Relaxed point defects in Mg3B2N4 (P42/nnm)

Each is one defect in a periodic cell, named by the atoms that it adds and removes. Nearby atoms may have rearranged, and its site needn't be the most stable one. Unless it was free, the lattice is the bulk crystal's, which may come from another functional.

Zn in place of one Mg atom (B16Mg23N32Zn, charge +2), loosely relaxed in r2SCAN:
72
Lattice="-10.8917 0 0 0 -10.8917 0 -5.4458 -5.4458 8.9677" pbc="T T T"
Mg -3.123 -5.58 0.01
Mg -5.469 -2.668 0.006
Mg -2.183 -8.197 0.054
Mg -2.748 -0.188 0.119
N -10.058 -9.53 0.568
N -3.666 -9.423 0.855
N -6.958 -7.098 0.936
N -1.508 -6.472 0.924
N -9.554 -4.081 0.897
N -4.098 -4.017 0.91
N -1.513 -1.612 0.942
N -7.008 -1.495 0.925
B -10.06 -9.66 1.94
B -3.914 -9.523 2.171
B -6.806 -6.869 2.244
B -9.63 -4.229 2.243
B -4.219 -4.108 2.247
B -1.414 -6.579 2.258
B -1.398 -1.481 2.27
B -6.837 -1.43 2.254
N -9.836 -9.725 3.246
N -4.179 -9.623 3.474
N -12.181 -12.228 3.584
N -6.678 -12.236 3.576
N -12.254 -6.689 3.579
N -6.695 -6.666 3.568
N -9.709 -4.411 3.56
N -4.334 -4.201 3.57
Mg -8.453 -5.968 4.209
Mg -8.176 -10.969 4.375
Mg -5.451 -10.877 4.368
Mg -11.082 -8.244 4.358
Mg -5.385 -8.15 4.407
Mg -10.905 -10.975 4.464
Mg -2.716 -10.875 4.455
Mg -2.84 -5.412 4.458
Mg -10.933 -2.798 4.491
Mg -5.319 -13.568 4.665
Mg -11.025 -5.525 4.659
Mg -5.549 -5.394 4.68
N -9.608 -12.202 5.331
N -6.74 -9.628 5.314
N -4.161 -12.009 5.403
N -12.137 -9.697 5.376
N -9.782 -6.935 5.378
N -4.214 -6.738 5.374
N -12.236 -4.186 5.443
N -6.085 -4.027 6.074
B -9.408 -12.425 6.637
B -6.763 -9.585 6.643
B -14.951 -11.987 6.722
B -12.224 -9.536 6.696
B -9.552 -6.974 6.695
B -4.094 -6.871 6.689
B -12.419 -14.964 6.761
B -5.84 -14.971 7.363
N -9.236 -12.651 7.948
N -6.774 -9.544 8.005
N -12.302 -9.386 8.024
N -14.876 -6.986 8.019
N -9.353 -7.006 8.015
N -12.578 -14.853 8.088
N -14.83 -11.947 8.06
N -5.883 -14.924 8.743
Mg -10.829 -13.791 8.914
Mg -13.976 -13.588 8.909
Zn -5.465 -10.977 8.93
Mg -13.272 -10.93 8.94
Mg -5.463 -8.048 8.941
Mg -13.676 -5.524 8.88
Mg -13.655 -8.251 8.959
Mg -8.16 -8.341 8.96

Zn in place of one Mg atom (B16Mg23N32Zn, charge +1, atomic moments summing to 0.7 μB), loosely relaxed in r2SCAN:
72
Lattice="-10.8917 0 0 0 -10.8917 0 -5.4458 -5.4458 8.9677" pbc="T T T"
Mg -5.459 -8.187 0.009
Mg -2.734 -8.159 0.014
Mg -8.184 -5.453 0.005
Mg -2.703 -5.428 0.009
Mg -8.151 -2.741 0.014
Mg -5.435 -2.706 0.007
N -9.437 -9.436 0.902
N -3.989 -9.421 0.922
N -6.955 -6.952 0.922
N -1.469 -6.904 0.916
N -9.424 -3.989 0.92
N -3.94 -3.939 0.929
N -6.905 -1.47 0.917
N -1.455 -1.454 0.898
B -12.211 -12.214 2.214
B -9.571 -9.573 2.218
B -4.085 -9.528 2.249
B -6.826 -6.826 2.244
B -1.364 -6.811 2.243
B -9.528 -4.09 2.247
B -6.807 -1.368 2.244
B -4.069 -4.07 2.251
N -12.096 -12.105 3.544
N -9.682 -9.688 3.547
N -6.707 -12.156 3.571
N -4.181 -9.636 3.576
N -12.15 -6.717 3.57
N -6.698 -6.701 3.566
N -9.633 -4.192 3.573
N -4.195 -4.201 3.572
Mg -10.855 -13.61 4.493
Mg -5.448 -13.609 4.486
Mg -13.602 -10.864 4.492
Mg -8.173 -10.93 4.49
Mg -5.439 -10.904 4.479
Mg -10.922 -8.182 4.495
Mg -5.433 -8.168 4.488
Mg -13.609 -5.462 4.49
Mg -10.89 -5.458 4.482
Mg -5.443 -5.458 4.512
Mg -8.167 -5.441 4.491
Zn -10.884 -10.901 4.585
N -9.628 -12.155 5.432
N -4.16 -12.151 5.385
N -12.136 -9.648 5.428
N -6.712 -9.645 5.373
N -9.631 -6.729 5.379
N -4.181 -6.709 5.409
N -12.139 -4.177 5.374
N -6.695 -4.191 5.398
B -6.811 -14.967 6.723
B -14.963 -12.256 6.713
B -6.805 -9.536 6.701
B -14.96 -6.821 6.734
B -9.527 -6.818 6.707
B -12.246 -4.083 6.702
B -9.542 -12.24 6.767
B -12.227 -9.556 6.762
N -12.353 -14.881 8.03
N -6.927 -14.852 8.049
N -14.876 -12.362 8.042
N -6.899 -9.427 8.029
N -9.421 -6.905 8.037
N -9.438 -12.341 8.089
N -12.337 -9.444 8.083
N -14.847 -6.932 8.061
Mg -8.201 -16.31 8.94
Mg -13.623 -13.636 8.909
Mg -5.47 -13.584 8.942
Mg -16.315 -8.203 8.939
Mg -8.15 -8.159 8.908
Mg -13.578 -5.464 8.94

Zn in place of one Mg atom (B16Mg23N32Zn), loosely relaxed in r2SCAN:
72
Lattice="-10.8917 0 0 0 -10.8917 0 -5.4458 -5.4458 8.9677" pbc="T T T"
Mg -8.211 -8.173 -0.001
Mg -5.433 -8.172 0
Mg -2.685 -8.164 0
Mg -8.188 -5.451 0.011
Mg -2.715 -2.718 0.001
Mg -0.007 -2.725 0.002
Mg -2.7 -0.013 0.012
N -9.457 -9.439 0.905
N -3.944 -9.419 0.91
N -6.938 -6.931 0.912
N -1.425 -6.907 0.906
N -9.423 -3.967 0.919
N -3.968 -3.984 0.901
N -6.921 -1.46 0.911
N -1.458 -1.476 0.933
B -6.814 -12.248 2.237
B -9.563 -9.534 2.235
B -4.065 -9.53 2.234
B -12.216 -6.808 2.236
B -6.822 -6.813 2.237
B -9.528 -4.076 2.245
B -4.08 -4.085 2.228
B -12.25 -12.255 2.26
N -12.15 -12.143 3.586
N -6.707 -12.144 3.564
N -9.649 -9.641 3.562
N -4.189 -9.64 3.559
N -12.136 -6.695 3.563
N -6.705 -6.694 3.562
N -9.633 -4.186 3.572
N -4.193 -4.186 3.554
Mg -10.896 -13.618 4.494
Mg -5.448 -13.613 4.483
Mg -10.896 -10.888 4.492
Mg -8.178 -10.89 4.476
Mg -5.448 -10.891 4.473
Mg -2.737 -10.892 4.491
Mg -10.896 -8.172 4.486
Mg -5.447 -8.171 4.467
Mg -10.892 -5.438 4.492
Mg -8.17 -5.445 4.494
Mg -5.442 -5.443 4.474
Mg -2.723 -5.443 4.475
N -9.64 -12.14 5.398
N -4.207 -12.14 5.404
N -12.155 -9.639 5.401
N -6.708 -9.635 5.385
N -9.643 -6.701 5.403
N -4.193 -6.705 5.39
N -12.153 -4.192 5.41
N -6.696 -4.195 5.404
B -12.27 -14.972 6.735
B -6.78 -14.978 6.731
B -9.518 -12.254 6.723
B -4.121 -12.253 6.73
B -12.262 -9.54 6.729
B -6.81 -9.527 6.711
B -9.531 -6.807 6.729
B -4.087 -6.82 6.716
N -9.396 -12.37 8.047
N -6.912 -9.418 8.038
N -14.873 -6.935 8.042
N -12.384 -14.859 8.06
N -6.882 -14.881 8.061
N -14.906 -12.354 8.06
N -12.368 -9.44 8.056
N -9.419 -6.913 8.056
Mg -13.636 -5.453 8.948
Zn -5.445 -13.621 8.965
Mg -8.145 -10.896 8.956
Mg -13.605 -8.17 8.966
Mg -10.899 -8.171 8.966

Zn in place of one Mg atom (B16Mg23N32Zn, charge +3, atomic moments summing to 0.7 μB), loosely relaxed in r2SCAN:
72
Lattice="-10.8917 0 0 0 -10.8917 0 -5.4458 -5.4458 8.9677" pbc="T T T"
Mg -7.878 -5.518 0.002
Mg -5.491 -2.862 0.005
Mg -8.241 -2.83 0.033
Mg -2.268 -8.238 0.069
Mg -3.165 -0.309 0.206
N -10.065 -9.408 0.595
N -3.757 -9.413 0.871
N -1.482 -6.549 0.905
N -9.605 -4.093 0.889
N -4.056 -4.101 0.887
N -6.909 -1.605 0.947
N -1.624 -1.532 0.876
N -6.946 -7.108 0.951
B -10.082 -9.56 1.987
B -3.957 -9.484 2.203
B -1.439 -6.607 2.246
B -9.654 -4.252 2.233
B -4.201 -4.166 2.22
B -1.435 -1.421 2.204
B -6.794 -6.879 2.26
B -6.755 -1.478 2.274
N -9.838 -9.68 3.263
N -12.147 -12.194 3.514
N -4.165 -9.577 3.51
N -9.708 -4.445 3.548
N -4.345 -4.221 3.544
N -6.608 -12.232 3.592
N -12.316 -6.68 3.572
N -6.7 -6.672 3.584
Mg -8.513 -6.074 4.15
Mg -8.125 -11.024 4.415
Mg -2.698 -10.87 4.429
Mg -5.419 -10.848 4.412
Mg -11.192 -8.237 4.378
Mg -10.93 -2.796 4.427
Mg -10.891 -10.961 4.466
Mg -5.397 -8.14 4.462
Mg -2.871 -5.407 4.458
Mg -5.211 -13.551 4.606
Mg -11.06 -5.509 4.622
Mg -5.591 -5.353 4.676
N -9.603 -12.22 5.303
N -6.751 -9.638 5.329
N -4.109 -12.003 5.401
N -12.153 -9.723 5.391
N -9.863 -6.954 5.354
N -4.267 -6.687 5.43
N -12.258 -4.149 5.402
N -5.965 -3.933 6.115
B -9.4 -12.452 6.608
B -12.38 -14.938 6.722
B -14.924 -12.009 6.722
B -12.269 -9.586 6.71
B -6.768 -9.6 6.657
B -9.669 -7.04 6.671
B -4.097 -6.808 6.741
B -5.694 -14.836 7.376
N -9.22 -12.678 7.918
N -6.777 -9.563 8.017
N -12.375 -9.453 8.035
N -9.507 -7.127 7.992
N -12.486 -14.851 8.061
N -14.839 -12.011 8.064
N -14.828 -6.911 8.072
N -5.744 -14.791 8.785
Mg -13.345 -5.637 8.804
Mg -10.82 -13.73 8.914
Mg -13.876 -13.608 8.883
Mg -8.486 -11.051 8.924
Zn -5.463 -10.991 8.934
Mg -8.178 -8.369 8.908
Mg -5.49 -7.994 8.941
